Relaxed structures: I-42d CuInTe2(110) on Fm-3m Mg2Si(110)

1 cell of CuInTe2(110) on 2 of Mg2Si(110), with [1-1-1] along [1-1-2]; the film is strained by +1.9% and +1.8% in the plane and −1.4% along its normal. The learned potential PET-MAD placed the film on the substrate, for up to three pairs of terminations. DFT then relaxed up to 6 Å on each side of the interface, with the rest of the substrate held and the rest of the film rigid, and the same atoms of each slab alone.

The strained slab of I-42d CuInTe2(110) alone (11 Cu, 11 In and 22 Te atoms), relaxed in r2SCAN+rVV10:
44
Lattice="4.4702 6.3218 0 -4.4702 6.3218 0 0 0 35.84" pbc="T T F"
Te -2.036 3.108 6.936
Te -2.326 9.33 7
Cu -0.014 1.859 7.747
In 0.141 8.238 7.762
Cu -2.291 4.415 9.125
Te 0.151 12.404 9.139
In 2.196 4.625 9.287
Te -0.227 6.062 9.451
Te 2.101 9.285 11.274
In 0.016 1.413 11.425
Cu -0.006 7.75 11.408
Te -2.09 9.307 11.583
Te 0.148 6.143 13.444
In -2.235 4.596 13.59
Cu 2.229 4.59 13.594
Te 4.317 6.131 13.739
Te 2.081 2.973 15.609
Cu -0.007 1.43 15.751
In -0.004 7.756 15.759
Te -2.091 2.979 15.903
Te -4.322 6.143 17.772
Cu -2.241 4.59 17.922
In 2.235 4.596 17.918
Te -0.153 6.131 18.067
Te 2.081 9.294 19.937
In -0.004 1.434 20.087
Cu -0.007 7.752 20.079
Te -2.091 9.301 20.231
Te 0.148 6.143 22.1
In -2.235 4.596 22.246
Cu 2.229 4.59 22.25
Te 4.317 6.131 22.395
Te 2.081 2.973 24.265
Cu 0 1.42 24.44
In -0.024 7.741 24.416
Te 2.364 9.274 24.549
Te -4.247 6.048 26.394
In 2.272 4.628 26.552
Cu -2.183 4.387 26.713
Te -0.158 6.071 26.691
In -0.146 1.941 28.041
Cu 0.023 8.184 28.068
Te -2.143 9.329 28.842
Te 2.032 9.43 28.926
